Tetragonal BeCu2HfTe4 from first principles

This crystal was built from BeCu2SnTe4 (I-4; itself a constructed crystal) by replacing Sn by Hf.

Structure relaxed by r2SCAN in the program VASP. Also run on that structure: the hybrid HSE06 (VASP). Relaxed separately: PBEsol (VASP) and the machine-learned potential PET-MAD-S 1.6.

Computing times, on virtual CPUs of a shared AMD EPYC server
Method | k-points | One run
r2SCAN (VASP) | 9×9×9 | not given
r2SCAN (GPAW) | 9×9×9 | 8.3 min on 8 CPUs
PBEsol (VASP) | 9×9×9 | not given
HSE06 (VASP) | 5×5×5 | not given
PET-MAD-S 1.6 | n/a | under 1 s on 1 CPU
One run is the wall time to compute the 8-atom cell from scratch, at fixed geometry with those k-points, plus any analysis of its bands, orbitals and charges, which differs between methods.

Spin-orbit coupling is left out of the properties listed below, though the crystal holds Te.

Property | Method and value
Band gap (eV) | r2SCAN gives 1.01, HSE06 gives 1.60, PBEsol gives 0.77
Formation energy (eV/atom) | r2SCAN gives −0.373, PBEsol gives −0.221, PET-MAD-S 1.6 gives −0.358
Volume per atom (Å³) | r2SCAN gives 27.04, PBEsol gives 26.25, PET-MAD-S 1.6 gives 27.07
Bulk modulus (GPa) | PET-MAD-S 1.6 gives 56
Harmonic-mean electron mass (m_e) | PBEsol gives 0.522
Harmonic-mean hole mass (m_e) | PBEsol gives 0.50

In r2SCAN the gap is indirect; the valence edge is mainly Cu d and Te p; the conduction edge is mainly Hf d. HLE16 in the program VASP disagrees on the harmonic-mean electron mass, giving 0.819 m_e.

At 0 K, PET-MAD-S 1.6 finds no imaginary vibration in a supercell of 64 atoms.

Tetragonal, I-4 (No. 82), with a = 5.982 Å, c = 12.092 Å
Be 2b (0, 0, 1/2)
Cu 2a (0, 0, 0), 2d (1/2, 0, 1/4)
Hf 2c (0, 1/2, 1/4)
Te 8g (0.270, 0.249, 0.1159)

Hf has 4 Te at 2.74 Å; Be has 4 Te at 2.47 Å; Cu has 4 Te at 2.59 to 2.61 Å.